Relaxed structures from a DFT study of an adlayer of SiCl on Mo/Si-terminated tetragonal MoSi2(110)

They can include metastable forms and reference structures, such as a clean host or a free molecule. Learned potentials proposed many of the starting structures, and made any amorphous part.

A slab (Cl11Mo28Si67), relaxed in rev-vdW-DF2 with the first 42 atoms held:
106
Lattice="12.0174 0 0 -6.0044 10.4182 0 0 0 25" pbc="T T F"
Si 10.746 0.245 6
Mo 8.155 0.744 6
Si 5.564 1.243 6
Si 3.021 1.733 6
Mo 0.43 2.232 6
Si 9.857 2.732 6
Si 7.314 3.222 6
Mo 4.723 3.721 6
Si 2.132 4.22 6
Si -0.411 4.71 6
Mo -3.002 5.209 6
Si 6.424 5.708 6
Si 3.881 6.198 6
Mo 1.29 6.697 6
Si -1.301 7.197 6
Si -3.844 7.686 6
Mo 5.583 8.186 6
Si 2.992 8.685 6
Si 0.449 9.175 6
Mo -2.142 9.674 6
Si -4.733 10.173 6
Mo 0 0 8.274
Si 9.426 0.499 8.274
Si 6.884 0.989 8.274
Mo 4.293 1.488 8.274
Si 1.702 1.988 8.274
Si -0.841 2.477 8.274
Mo 8.585 2.977 8.274
Si 5.994 3.476 8.274
Si 3.451 3.966 8.274
Mo 0.86 4.465 8.274
Si -1.731 4.964 8.274
Si 7.744 5.454 8.274
Mo 5.153 5.953 8.274
Si 2.562 6.452 8.274
Si 0.019 6.942 8.274
Mo -2.572 7.441 8.274
Si 6.854 7.941 8.274
Si 4.312 8.431 8.274
Mo 1.721 8.93 8.274
Si -0.871 9.429 8.274
Si -3.413 9.919 8.274
Si 3.035 1.731 10.543
Si 9.834 2.734 10.528
Mo 4.735 3.705 10.537
Si -0.407 4.713 10.534
Si 6.42 5.729 10.522
Mo 5.581 8.196 10.539
Si 0.481 9.15 10.45
Mo -2.168 9.69 10.512
Si -4.743 10.158 10.514
Si 10.734 0.238 10.551
Mo 8.142 0.748 10.563
Si 5.578 1.267 10.564
Mo 0.437 2.217 10.551
Si 7.315 3.232 10.582
Si 2.146 4.216 10.562
Mo -2.996 5.214 10.618
Si 3.863 6.201 10.568
Mo 1.292 6.693 10.561
Si -1.304 7.196 10.584
Si -3.855 7.688 10.595
Si 3.012 8.667 10.59
Si -0.767 9.472 12.495
Si -0.906 2.562 12.675
Mo 5.123 5.949 12.716
Si 9.395 0.473 12.781
Si 6.888 0.862 12.83
Mo 4.296 1.437 12.835
Si 1.781 1.923 12.757
Si 6.01 3.598 12.77
Si 3.449 3.925 12.782
Mo 0.93 4.386 12.774
Si 7.608 5.531 12.802
Si 0.039 6.797 12.798
Mo -2.452 7.533 12.827
Mo 1.696 8.907 12.822
Si -3.51 9.861 12.768
Mo 5.969 10.413 12.755
Mo 8.618 3.016 12.884
Si -1.565 4.915 12.923
Si 2.6 6.485 12.943
Si 6.803 7.945 12.892
Si 4.34 8.372 12.929
Si 0.236 1.783 14.603
Si 6.838 2.304 14.637
Si -2.98 5.669 14.572
Si -0.274 8.286 14.61
Si -1.997 9.868 14.618
Si 9.893 2.063 15
Si 2.047 4.97 14.963
Si 4.817 10.051 15.019
Si 4.432 5.095 15.059
Si 4.604 2.707 15.152
Si 2.584 9.239 15.157
Cl 1.292 1.834 16.347
Cl -3.083 9.491 16.332
Cl 7.546 0.175 16.467
Cl 8.49 5.78 16.529
Cl -0.419 7.424 16.487
Cl 2.815 7.717 16.547
Cl 5.647 9.482 16.839
Cl 1.307 4.863 16.903
Cl 9.7 2.746 16.957
Cl 5.15 5.609 16.956
Cl 4.446 1.997 17.12

A slab (Cl11Mo28Si67), relaxed in rev-vdW-DF2 with the first 42 atoms held:
106
Lattice="12.0174 0 0 -6.0044 10.4182 0 0 0 25" pbc="T T F"
Si 10.746 0.245 6
Mo 8.155 0.744 6
Si 5.564 1.243 6
Si 3.021 1.733 6
Mo 0.43 2.232 6
Si 9.857 2.732 6
Si 7.314 3.222 6
Mo 4.723 3.721 6
Si 2.132 4.22 6
Si -0.411 4.71 6
Mo -3.002 5.209 6
Si 6.424 5.708 6
Si 3.881 6.198 6
Mo 1.29 6.697 6
Si -1.301 7.197 6
Si -3.844 7.686 6
Mo 5.583 8.186 6
Si 2.992 8.685 6
Si 0.449 9.175 6
Mo -2.142 9.674 6
Si -4.733 10.173 6
Mo 0 0 8.274
Si 9.426 0.499 8.274
Si 6.884 0.989 8.274
Mo 4.293 1.488 8.274
Si 1.702 1.988 8.274
Si -0.841 2.477 8.274
Mo 8.585 2.977 8.274
Si 5.994 3.476 8.274
Si 3.451 3.966 8.274
Mo 0.86 4.465 8.274
Si -1.731 4.964 8.274
Si 7.744 5.454 8.274
Mo 5.153 5.953 8.274
Si 2.562 6.452 8.274
Si 0.019 6.942 8.274
Mo -2.572 7.441 8.274
Si 6.854 7.941 8.274
Si 4.312 8.431 8.274
Mo 1.721 8.93 8.274
Si -0.871 9.429 8.274
Si -3.413 9.919 8.274
Si 10.742 0.247 10.519
Si 5.569 1.273 10.548
Mo 4.726 3.71 10.517
Si 2.138 4.213 10.538
Si -0.414 4.698 10.535
Si 6.43 5.721 10.519
Si 3.859 6.203 10.55
Mo 5.587 8.179 10.535
Si 0.481 9.152 10.461
Mo -2.16 9.706 10.534
Si -4.733 10.169 10.5
Mo 8.146 0.746 10.555
Si 3.019 1.736 10.552
Mo 0.434 2.232 10.552
Si 9.854 2.725 10.603
Si 7.33 3.222 10.553
Mo 1.282 6.699 10.56
Si -1.309 7.197 10.605
Si -3.833 7.687 10.581
Si 3.003 8.67 10.564
Mo 9.014 5.196 10.66
Si -0.756 9.512 12.524
Si 9.433 0.487 12.745
Si 5.991 3.599 12.677
Mo 0.931 4.414 12.747
Mo 5.11 5.962 12.704
Mo 6.005 10.41 12.668
Si 6.909 0.917 12.784
Si 1.723 1.947 12.82
Si 3.445 3.947 12.751
Si 0.028 6.797 12.804
Si 6.832 7.941 12.821
Mo 1.716 8.921 12.836
Si -3.512 9.877 12.799
Mo 4.337 1.495 12.885
Si -0.787 2.493 12.906
Si -1.564 4.87 12.915
Si 7.585 5.548 12.866
Si 2.581 6.472 12.917
Mo -2.454 7.532 12.862
Si 4.309 8.374 12.869
Mo 8.558 2.947 12.976
Si -2.966 5.521 14.59
Si -0.162 8.34 14.583
Si -2.001 9.873 14.622
Si 6.639 2.325 14.694
Si 5.369 9.281 14.917
Si -0.196 1.098 14.952
Si 1.869 4.915 14.967
Si 4.216 5.402 15.041
Si 2.971 9.542 15.019
Si 9.601 1.794 15.093
Si 4.406 2.974 15.099
Cl 6.643 8.153 16.078
Cl 6.792 0.813 16.21
Cl 1.222 1.697 16.286
Cl -0.131 7.551 16.485
Cl 8.783 5.598 16.615
Cl -2.591 9.735 16.587
Cl 1.223 4.798 16.932
Cl 4.664 5.853 17.026
Cl 2.819 8.909 17.012
Cl 9.502 2.402 17.09
Cl 4.11 2.485 17.114
